Relaxed structures: P-4m2 InGaSb2(100) [zincblende (110)] on P-43m Cu3NbSe4(110)

3 cells of InGaSb2(100) on 2 of Cu3NbSe4(110), with [011] along [1-10]; the film is strained by +3.3% and +1.6% in the plane and −1.3% along its normal. The learned potential PET-MAD placed the film on the substrate, for up to three pairs of terminations. DFT then relaxed up to 6 Å on each side of the interface, with the rest of the substrate held and the rest of the film rigid, and the same atoms of each slab alone.

The interface (36 Cu, 15 Ga, 15 In, 12 Nb, 30 Sb and 48 Se atoms), relaxed in r2SCAN+rVV10:
156
Lattice="0 7.9511 0 -11.2445 0 0 0 0 60.48" pbc="T T F"
Se -6.949 0.237 7.625
Se -1.327 0.237 7.625
Cu -8.191 2.118 8.119
Cu -2.569 2.118 8.119
Cu -11.239 0.035 9.642
Cu -5.616 0.035 9.642
Se -9.848 5.998 9.596
Se -4.226 5.998 9.596
Nb -8.432 7.944 9.594
Nb -2.81 7.944 9.594
Se -9.861 2.058 9.734
Se -4.239 2.058 9.734
Se -7.019 3.978 11.61
Se -1.397 3.978 11.61
Cu -8.485 5.951 11.591
Cu -2.863 5.951 11.591
Se -7.037 7.911 11.609
Se -1.414 7.911 11.609
Cu -8.393 1.959 11.654
Cu -2.77 1.959 11.654
Se -9.848 1.975 13.606
Se -4.226 1.975 13.606
Nb -8.433 3.976 13.606
Cu -5.622 3.976 13.606
Nb -2.811 3.976 13.606
Cu 0 3.976 13.606
Se -9.848 5.976 13.606
Se -4.226 5.976 13.606
Se -7.019 0 15.581
Se -1.397 0 15.581
Cu -8.433 1.988 15.594
Cu -2.811 1.988 15.594
Se -7.019 3.976 15.606
Se -1.397 3.976 15.606
Cu -8.433 5.963 15.594
Cu -2.811 5.963 15.594
Nb -8.433 0 17.582
Cu -5.622 0 17.582
Nb -2.811 0 17.582
Cu 0 0 17.582
Se -9.848 2 17.582
Se -4.226 2 17.582
Se -9.848 5.951 17.582
Se -4.226 5.951 17.582
Se -7.019 0 19.582
Se -1.397 0 19.582
Cu -8.433 1.988 19.569
Cu -2.811 1.988 19.569
Se -7.019 3.976 19.557
Se -1.397 3.976 19.557
Cu -8.433 5.963 19.569
Cu -2.811 5.963 19.569
Se -9.848 1.975 21.557
Se -4.226 1.975 21.557
Nb -8.433 3.976 21.557
Cu -5.622 3.976 21.557
Nb -2.811 3.976 21.557
Cu 0 3.976 21.557
Se -9.848 5.976 21.557
Se -4.226 5.976 21.557
Se -7.019 0 23.533
Se -1.397 0 23.533
Cu -8.433 1.988 23.545
Cu -2.811 1.988 23.545
Cu -8.433 5.963 23.545
Cu -2.811 5.963 23.545
Se -7.019 3.976 23.557
Se -1.397 3.976 23.557
Nb -8.433 0 25.533
Cu -5.622 0 25.533
Nb -2.811 0 25.533
Cu 0 0 25.533
Se -9.848 2 25.533
Se -4.226 2 25.533
Se -9.848 5.951 25.533
Se -4.226 5.951 25.533
Cu -2.6 5.867 27.397
Se -7.049 0.005 27.543
Se -1.368 0.002 27.517
Cu -2.842 1.96 27.474
Se -1.294 3.826 27.45
Se -7.102 4.055 27.548
Cu -8.45 2.035 27.591
Cu -8.537 5.961 27.552
Se -4.407 2.131 29.32
Cu -5.507 4.3 29.337
Nb -2.76 3.875 29.424
Se -10.086 5.932 29.395
Se -3.852 6.079 29.438
Cu -11.183 3.741 29.471
Se -9.595 1.985 29.685
Nb -8.396 4.131 29.683
Se -6.646 5.515 31.109
Cu -2.399 5.816 31.271
Se -1.437 3.653 31.494
Cu -8.929 6.239 31.465
Sb -5.387 1.799 32.591
Sb -9.067 4.122 32.84
Sb -1.616 7.493 32.884
Ga -2.788 1.959 33.185
Ga -6.429 4.158 33.238
Ga -10.257 7.124 33.21
In -6.31 0.628 34.993
Sb -5.515 5.825 35.136
In -2.672 6.031 35.102
Sb -9.193 0.598 35.192
In -10.295 3.259 35.245
Sb -1.856 3.291 35.277
Sb -5.422 2.025 37.314
Ga -6.359 4.59 37.347
Sb -9.111 4.723 37.34
Ga -2.718 1.95 37.413
Ga -10.162 7.251 37.364
Sb -1.644 7.395 37.352
Sb -9.264 0.572 39.548
In -6.415 0.625 39.548
Sb -1.768 3.222 39.548
In -10.163 3.275 39.548
Sb -5.516 5.872 39.548
In -2.667 5.926 39.548
Ga -2.662 1.958 41.743
Sb -5.389 2.076 41.742
Ga -6.41 4.608 41.743
Sb -9.137 4.726 41.742
Ga -10.158 7.259 41.743
Sb -1.641 7.376 41.742
Sb -9.264 0.572 43.936
In -6.415 0.625 43.937
Sb -1.768 3.222 43.936
In -10.163 3.275 43.937
Sb -5.516 5.872 43.936
In -2.667 5.926 43.937
Ga -2.662 1.958 46.131
Sb -5.389 2.076 46.131
Ga -6.41 4.608 46.131
Sb -9.137 4.726 46.131
Ga -10.158 7.259 46.131
Sb -1.641 7.376 46.131
Sb -9.264 0.572 48.325
In -6.415 0.625 48.325
Sb -1.768 3.222 48.325
In -10.163 3.275 48.325
Sb -5.516 5.872 48.325
In -2.667 5.926 48.325
Sb -5.357 2.115 50.522
Sb -9.105 4.765 50.522
Sb -1.608 7.416 50.522
Ga -2.634 1.988 50.564
Ga -6.382 4.638 50.564
Ga -10.13 7.288 50.564
In -6.671 0.264 52.156
In -10.419 2.914 52.156
In -2.923 5.565 52.156
Sb -9.371 0.419 52.888
Sb -1.875 3.07 52.888
Sb -5.623 5.72 52.888

The strained slab of P-4m2 InGaSb2(100) [zincblende (110)] alone (15 Ga, 15 In and 30 Sb atoms), relaxed in r2SCAN+rVV10:
60
Lattice="0 7.9511 0 -11.2445 0 0 0 0 33.6" pbc="T T F"
Sb -5.47 1.929 6.697
Sb -9.217 4.581 6.7
Sb -1.721 7.232 6.7
Ga -2.927 1.552 7.541
Ga -6.674 4.2 7.542
Ga -10.423 6.851 7.543
In -6.397 0.625 9.061
In -10.145 3.276 9.062
In -2.649 5.926 9.062
Sb -9.245 0.571 9.234
Sb -1.748 3.221 9.234
Sb -5.497 5.872 9.233
Sb -5.403 2.022 11.335
Sb -9.15 4.673 11.336
Sb -1.655 7.323 11.335
Ga -2.669 1.915 11.398
Ga -6.417 4.566 11.398
Ga -10.166 7.216 11.398
Sb -9.267 0.542 13.563
In -6.418 0.596 13.564
In -10.166 3.246 13.564
Sb -1.771 3.193 13.563
Sb -5.519 5.843 13.563
In -2.67 5.896 13.564
Ga -2.665 1.928 15.758
Sb -5.391 2.046 15.758
Ga -6.413 4.579 15.758
Sb -9.14 4.697 15.758
Ga -10.161 7.229 15.758
Sb -1.643 7.347 15.758
Sb -9.267 0.542 17.952
In -6.418 0.596 17.953
In -10.166 3.246 17.953
Sb -1.771 3.193 17.952
Sb -5.519 5.843 17.952
In -2.67 5.896 17.953
Ga -2.665 1.928 20.147
Sb -5.391 2.046 20.146
Ga -6.413 4.579 20.147
Sb -9.14 4.697 20.146
Ga -10.161 7.229 20.147
Sb -1.643 7.347 20.146
Sb -9.267 0.542 22.341
In -6.418 0.596 22.341
In -10.166 3.246 22.341
Sb -1.771 3.193 22.341
Sb -5.519 5.843 22.341
In -2.67 5.896 22.341
Sb -5.359 2.086 24.538
Sb -9.108 4.736 24.538
Sb -1.611 7.386 24.538
Ga -2.636 1.958 24.58
Ga -6.384 4.609 24.58
Ga -10.133 7.259 24.58
In -6.674 0.235 26.172
In -10.422 2.885 26.172
In -2.926 5.535 26.172
Sb -9.374 0.39 26.904
Sb -1.877 3.04 26.904
Sb -5.625 5.691 26.904

The interface (36 Cu, 15 Ga, 15 In, 12 Nb, 30 Sb and 48 Se atoms), relaxed in r2SCAN+rVV10:
156
Lattice="0 7.9511 0 -11.2445 0 0 0 0 60.48" pbc="T T F"
Se -6.949 0.237 7.419
Se -1.327 0.237 7.419
Cu -8.191 2.118 7.913
Cu -2.569 2.118 7.913
Cu -11.239 0.035 9.437
Cu -5.616 0.035 9.437
Se -9.848 5.998 9.39
Se -4.226 5.998 9.39
Nb -8.432 7.944 9.389
Nb -2.81 7.944 9.389
Se -9.861 2.058 9.528
Se -4.239 2.058 9.528
Cu -8.393 1.959 11.448
Cu -2.77 1.959 11.448
Se -7.019 3.978 11.404
Se -1.397 3.978 11.404
Cu -8.485 5.951 11.385
Cu -2.863 5.951 11.385
Se -7.037 7.911 11.403
Se -1.414 7.911 11.403
Se -9.848 1.975 13.4
Se -4.226 1.975 13.4
Nb -8.433 3.976 13.4
Cu -5.622 3.976 13.4
Nb -2.811 3.976 13.4
Cu 0 3.976 13.4
Se -9.848 5.976 13.4
Se -4.226 5.976 13.4
Se -7.019 0 15.376
Se -1.397 0 15.376
Cu -8.433 1.988 15.388
Cu -2.811 1.988 15.388
Se -7.019 3.976 15.401
Se -1.397 3.976 15.401
Cu -8.433 5.963 15.388
Cu -2.811 5.963 15.388
Nb -8.433 0 17.376
Cu -5.622 0 17.376
Nb -2.811 0 17.376
Cu 0 0 17.376
Se -9.848 2 17.376
Se -4.226 2 17.376
Se -9.848 5.951 17.376
Se -4.226 5.951 17.376
Se -7.019 0 19.376
Se -1.397 0 19.376
Cu -8.433 1.988 19.364
Cu -2.811 1.988 19.364
Se -7.019 3.976 19.351
Se -1.397 3.976 19.351
Cu -8.433 5.963 19.364
Cu -2.811 5.963 19.364
Se -9.848 1.975 21.351
Se -4.226 1.975 21.351
Nb -8.433 3.976 21.351
Cu -5.622 3.976 21.351
Nb -2.811 3.976 21.351
Cu 0 3.976 21.351
Se -9.848 5.976 21.351
Se -4.226 5.976 21.351
Se -7.019 0 23.327
Se -1.397 0 23.327
Cu -8.433 1.988 23.339
Cu -2.811 1.988 23.339
Cu -8.433 5.963 23.339
Cu -2.811 5.963 23.339
Se -7.019 3.976 23.352
Se -1.397 3.976 23.352
Nb -8.433 0 25.327
Cu -5.622 0 25.327
Nb -2.811 0 25.327
Cu 0 0 25.327
Se -9.848 2 25.327
Se -4.226 2 25.327
Se -9.848 5.951 25.327
Se -4.226 5.951 25.327
Se -1.451 4.079 27.222
Cu -8.251 5.866 27.238
Se -1.409 0.009 27.331
Cu -8.49 1.945 27.298
Se -6.935 3.815 27.277
Cu -2.899 6.001 27.323
Se -6.998 7.945 27.312
Cu -2.781 2.033 27.351
Cu -11.117 4.265 29.065
Se -10.02 2.097 29.173
Se -4.448 5.926 29.193
Cu -5.529 3.729 29.286
Nb -8.372 3.848 29.269
Nb -2.706 4.143 29.334
Se -9.465 6.054 29.321
Se -3.875 2.017 29.495
Se -1.095 5.19 30.944
Cu -8.08 5.719 31.221
Se -7.014 3.601 31.302
Cu -3.39 5.916 31.323
Sb -0.011 1.524 32.763
Sb -3.773 4.143 33.105
Sb -7.443 7.21 33.087
In -8.493 1.894 33.202
In -0.96 4.062 33.433
In -4.682 6.94 33.422
Ga -0.742 0.61 35.148
Sb -3.51 0.818 35.193
Sb -11.077 5.976 35.182
Sb -7.423 3.424 35.302
Ga -8.369 5.97 35.276
Ga -4.748 3.317 35.421
Sb 0.001 1.822 37.435
In -0.824 4.56 37.419
In -4.6 7.26 37.393
In -8.412 1.918 37.474
Sb -3.695 4.542 37.511
Sb -7.458 7.183 37.472
Ga -0.87 0.596 39.645
Sb -3.597 0.714 39.644
Ga -4.619 3.247 39.645
Sb -7.345 3.365 39.644
Ga -8.367 5.897 39.645
Sb -11.093 6.015 39.644
Sb -11.221 1.861 41.839
In -8.371 1.914 41.839
Sb -3.724 4.511 41.839
In -0.875 4.564 41.839
Sb -7.472 7.161 41.839
In -4.623 7.215 41.839
Ga -0.87 0.596 44.034
Sb -3.597 0.714 44.033
Ga -4.619 3.247 44.034
Sb -7.345 3.365 44.033
Ga -8.367 5.897 44.034
Sb -11.093 6.015 44.033
Sb -11.221 1.861 46.228
In -8.371 1.914 46.228
Sb -3.724 4.511 46.228
In -0.875 4.564 46.228
Sb -7.472 7.161 46.228
In -4.623 7.215 46.228
Ga -0.87 0.596 48.423
Sb -3.597 0.714 48.422
Ga -4.619 3.247 48.423
Sb -7.345 3.365 48.422
Ga -8.367 5.897 48.423
Sb -11.093 6.015 48.422
Sb -11.184 1.912 50.566
Sb -3.687 4.562 50.566
Sb -7.436 7.213 50.566
In -8.33 1.968 50.709
In -0.834 4.618 50.709
In -4.582 7.268 50.709
Ga -1.112 0.247 52.247
Ga -4.86 2.897 52.247
Ga -8.608 5.547 52.247
Sb -3.663 0.613 53.075
Sb -7.411 3.264 53.075
Sb -11.159 5.914 53.075

The strained slab of P-4m2 InGaSb2(100) [zincblende (110)] alone (15 Ga, 15 In and 30 Sb atoms), relaxed in r2SCAN+rVV10:
60
Lattice="0 7.9511 0 -11.2445 0 0 0 0 33.6" pbc="T T F"
Sb -0.086 1.696 6.724
Sb -3.834 4.346 6.724
Sb -7.583 6.997 6.724
In -8.62 1.555 7.437
In -1.123 4.205 7.437
In -4.871 6.855 7.436
Ga -0.838 0.636 9.046
Ga -4.586 3.286 9.046
Ga -8.334 5.937 9.047
Sb -3.564 0.754 9.063
Sb -7.312 3.405 9.064
Sb -11.06 6.055 9.063
Sb -11.219 1.852 11.275
In -8.36 1.922 11.26
Sb -3.722 4.502 11.275
In -0.864 4.572 11.26
Sb -7.47 7.153 11.275
In -4.611 7.222 11.26
Ga -0.867 0.598 13.463
Sb -3.593 0.716 13.462
Ga -4.615 3.249 13.463
Sb -7.341 3.367 13.462
Ga -8.363 5.899 13.463
Sb -11.089 6.017 13.462
Sb -11.217 1.863 15.657
In -8.368 1.916 15.657
Sb -3.72 4.513 15.657
In -0.871 4.566 15.657
Sb -7.469 7.163 15.657
In -4.62 7.217 15.657
Ga -0.867 0.598 17.852
Sb -3.593 0.716 17.851
Ga -4.615 3.249 17.852
Sb -7.341 3.367 17.851
Ga -8.363 5.899 17.852
Sb -11.089 6.017 17.851
Sb -11.217 1.863 20.045
In -8.368 1.916 20.046
Sb -3.72 4.513 20.045
In -0.871 4.566 20.046
Sb -7.469 7.163 20.045
In -4.62 7.217 20.046
Ga -0.867 0.598 22.24
Sb -3.593 0.716 22.24
Ga -4.615 3.249 22.24
Sb -7.341 3.367 22.24
Ga -8.363 5.899 22.24
Sb -11.089 6.017 22.24
Sb -11.18 1.914 24.384
Sb -3.684 4.564 24.384
Sb -7.432 7.215 24.384
In -8.326 1.97 24.527
In -0.83 4.62 24.527
In -4.578 7.27 24.527
Ga -1.108 0.249 26.065
Ga -4.856 2.899 26.065
Ga -8.604 5.549 26.065
Sb -3.659 0.616 26.893
Sb -7.407 3.266 26.893
Sb -11.156 5.916 26.893
